Relaxed structures from a DFT study of interstitial H at the coincidence interface of Si-terminated NiSi2(111) with Ti-terminated TiN(111)

They can include metastable forms and reference structures, such as a clean host or a free molecule. Learned potentials proposed many of the starting structures, and made any amorphous part.

A slab (HN36Ni35Si70Ti48, net moment 7.3 μB), relaxed in r2SCAN with the first 45 atoms held:
190
Lattice="9.52 3.2978 0 -7.616 6.5957 0 0 0 36.29" pbc="T T F"
N 3.157 1.159 12.534
N 0.295 1.735 12.628
N 5.086 3.35 12.628
N -3.527 4.989 12.628
N -2.555 2.259 12.672
N 7.907 2.807 12.701
N 2.234 3.922 12.666
N -0.645 4.449 12.701
N -6.39 5.574 12.666
N 4.113 6.116 12.701
N 1.253 6.656 12.745
N -1.605 7.173 12.666
Ti 4.711 1.685 13.67
Ti 1.925 2.243 13.67
Ti -4.781 6.147 13.67
Ti -0.062 0.108 13.814
Ti 3.856 4.473 13.814
Ti -1.939 5.492 13.814
Ti -0.971 2.774 13.925
Ti -3.793 3.373 13.925
Ti 6.619 3.927 13.925
Ti 0.979 4.978 13.91
Ti 2.844 7.257 13.91
Ti -0.063 7.733 13.91
Si 1.121 2.339 15.942
Si 5.196 2.333 15.942
Si -4.462 5.402 15.942
Si 2.997 5.608 15.928
Si -0.526 5.669 15.928
Si 1.288 8.69 15.928
Si -2.555 2.259 15.977
Ni 3.157 1.159 16.403
Ni -0.691 1.114 16.601
Ni -2.496 4.445 16.601
Ni 5.042 4.515 16.601
Ni 1.219 4.474 16.86
Ni 3.159 7.717 16.86
Ni -0.619 7.776 16.86
Si -0.662 3.339 17.449
Si 3.169 3.348 17.356
Si 6.954 3.377 17.449
Si -6.36 6.671 17.356
Si -2.569 6.651 17.356
Si 5.083 6.656 17.449
Si 1.253 6.656 17.575
Ti -0.021 0.061 6.502
Ti 4.747 1.713 6.499
Ti 1.883 2.263 6.499
Ti -0.972 2.811 6.503
Ti -3.823 3.358 6.503
Ti 6.648 3.913 6.503
Ti 3.792 4.463 6.502
Ti 0.933 5.01 6.505
Ti -1.918 5.556 6.502
Ti -4.777 6.104 6.499
Ti 2.839 7.205 6.505
Ti -0.015 7.758 6.505
N 1.566 0.61 7.652
N -1.29 1.159 7.663
N 6.33 2.258 7.659
N 3.475 2.813 7.652
N 0.62 3.36 7.659
N -2.235 3.907 7.663
N -5.096 4.46 7.659
N 5.378 5.012 7.663
N 2.523 5.563 7.662
N -0.33 6.104 7.662
N -3.187 6.654 7.652
N 1.565 8.304 7.662
Ti 3.157 1.161 8.858
Ti 0.298 1.714 8.881
Ti -2.555 2.26 8.895
Ti 7.915 2.807 8.893
Ti 5.065 3.36 8.881
Ti 2.208 3.915 8.882
Ti -0.648 4.458 8.893
Ti -3.509 5.004 8.881
Ti -6.371 5.558 8.882
Ti 4.107 6.11 8.893
Ti 1.253 6.657 8.902
Ti -1.6 7.2 8.881
N 4.754 1.711 10.137
N 1.881 2.268 10.137
N -4.78 6.097 10.137
N -0.037 0.054 10.159
N -0.97 2.807 10.169
N -3.822 3.359 10.169
N 6.646 3.911 10.169
N 3.795 4.479 10.159
N 0.943 5.014 10.172
N -1.904 5.544 10.159
N 2.83 7.21 10.172
N -0.015 7.746 10.172
Ti 1.559 0.603 11.381
Ti 6.358 2.259 11.44
Ti 3.474 2.821 11.381
Ti 0.604 3.382 11.44
Ti -5.107 4.433 11.44
Ti -3.178 6.649 11.381
Ti -1.287 1.156 11.452
Ti -2.234 3.908 11.452
Ti 5.375 5.01 11.452
Ti 2.515 5.564 11.475
Ti -0.324 6.109 11.475
Ti 1.567 8.294 11.475
Si 3.158 1.16 18.837
Si -0.653 1.152 18.945
Si -2.546 4.458 18.946
Si 5.057 4.464 18.945
Si 1.252 4.466 19.094
Si -0.642 7.753 19.095
Si 3.151 7.751 19.095
Ni 3.187 3.334 19.739
Ni -2.591 6.642 19.738
Ni -6.357 6.695 19.74
Ni -0.673 3.334 19.788
Ni 6.957 3.39 19.788
Ni 5.093 6.647 19.787
Ni 1.255 6.656 19.906
Si 5.064 2.244 20.543
Si 1.265 2.268 20.545
Si -4.473 5.561 20.543
Si -2.555 2.259 20.596
Si -0.677 5.545 20.558
Si 3.18 5.538 20.562
Si 1.257 8.882 20.562
Si -0.659 3.345 22.117
Si 3.173 3.345 22.085
Si 6.96 3.375 22.118
Si -6.359 6.676 22.087
Si -2.574 6.65 22.085
Si 5.078 6.654 22.117
Si 1.254 6.657 22.181
Ni 5.068 2.248 22.88
Ni -2.556 2.26 22.933
Ni 1.261 2.272 22.885
Ni -0.673 5.547 22.886
Ni 3.176 5.541 22.896
Ni -4.474 5.556 22.88
Ni 1.256 8.879 22.892
Si -0.644 1.173 23.686
Si 3.156 1.159 23.665
Si 5.067 4.443 23.686
Si -2.572 4.461 23.683
Si 1.249 4.462 23.669
Si -0.65 7.753 23.665
Si 3.151 7.754 23.669
Si -2.556 2.261 25.249
Si 1.255 2.26 25.222
Si 5.058 2.259 25.218
Si -4.466 5.553 25.217
Si -0.657 5.555 25.223
Si 3.161 5.551 25.232
Si 1.251 8.863 25.229
Ni -0.646 1.165 26.01
Ni 3.158 1.153 25.988
Ni -2.561 4.466 26.004
Ni 1.249 4.458 26
Ni 5.061 4.45 26.016
Ni -0.656 7.756 25.988
Ni 3.152 7.753 26
Si -0.657 3.361 26.792
Si 3.153 3.351 26.773
Si 6.969 3.357 26.791
Si -6.364 6.656 26.79
Si -2.558 6.658 26.791
Si 1.247 6.656 26.772
Si 5.058 6.655 26.775
Si 3.155 1.145 28.361
Si -0.648 1.157 28.378
Si -2.548 4.457 28.368
Si 1.256 4.455 28.394
Si 5.058 4.453 28.401
Si 3.156 7.746 28.394
Si -0.659 7.758 28.361
Ni 3.154 3.336 29.035
Ni 1.237 6.66 29.035
Ni 5.073 6.659 29.037
Ni -0.65 3.354 29.076
Ni 6.968 3.356 29.075
Ni -6.364 6.65 29.075
Ni -2.556 6.654 29.077
Si -2.562 2.264 29.788
Si 1.262 2.256 29.788
Si 5.05 2.26 29.788
Si -4.458 5.543 29.787
Si -0.644 5.561 29.784
Si 3.155 5.551 29.827
Si 1.248 8.841 29.786
H 3.151 5.551 31.317
